Relaxed crystal structures

Ga8SbAs7 (F-43m), relaxed in HSE06:
{"group": "F-43m", "cell": {"a": 11.485}, "sites": [["Ga", "16e", 0.1295, 0.1295, 0.1295], ["Ga", "16e", 0.6247, 0.6247, 0.6247], ["Sb", "4a", 0, 0, 0], ["As", "4b", 0.5, 0.5, 0.5], ["As", "24g", 0.0001, 0.25, 0.25]]}

BaGa2As2 (P21/c), relaxed in HSE06:
{"group": "P2_1/c", "cell": {"a": 7.572, "b": 9.985, "c": 7.628, "beta": 115.46}, "sites": [["Ba", "4e", 0.0805, 0.1047, 0.2806], ["Ga", "4e", 0.4381, 0.0145, 0.7595], ["Ga", "4e", 0.4468, 0.7115, 0.8695], ["As", "4e", 0.2384, 0.6787, 0.0484], ["As", "4e", 0.2883, 0.1097, 0.9708]]}

CuGa3As2Te2 (P-4m2), relaxed in HSE06:
{"group": "P-4m2", "cell": {"a": 4.123, "c": 11.846}, "sites": [["Cu", "1a", 0, 0, 0], ["Ga", "1d", 0, 0, 0.5], ["Ga", "2f", 0.5, 0.5, 0.2659], ["As", "2g", 0, 0.5, 0.3826], ["Te", "2g", 0, 0.5, 0.8716]]}

GaAs (F-43m), relaxed in HSE06:
{"group": "F-43m", "cell": {"a": 5.682}, "sites": [["Ga", "4a", 0, 0, 0], ["As", "4c", 0.25, 0.25, 0.25]]}

InGaAs2 (P-4m2), relaxed in HSE06:
{"group": "P-4m2", "cell": {"a": 4.163, "c": 5.907}, "sites": [["In", "1a", 0, 0, 0], ["Ga", "1c", 0.5, 0.5, 0.5], ["As", "2g", 0, 0.5, 0.2693]]}

InAs (F-43m), relaxed in HSE06:
{"group": "F-43m", "cell": {"a": 6.109}, "sites": [["In", "4a", 0, 0, 0], ["As", "4c", 0.25, 0.25, 0.25]]}

Ga5As3Te3 (Pmm2), relaxed in HSE06:
{"group": "Pmm2", "cell": {"a": 4.087, "b": 12.31, "c": 5.823}, "sites": [["Ga", "1a", 0, 0, 0], ["Ga", "2g", 0, 0.3304, 0.0227], ["Ga", "2h", 0.5, 0.158, 0.498], ["As", "1c", 0.5, 0, 0.7559], ["As", "2g", 0, 0.1615, 0.2543], ["Te", "1b", 0, 0.5, 0.2807], ["Te", "2h", 0.5, 0.3411, 0.7332]]}
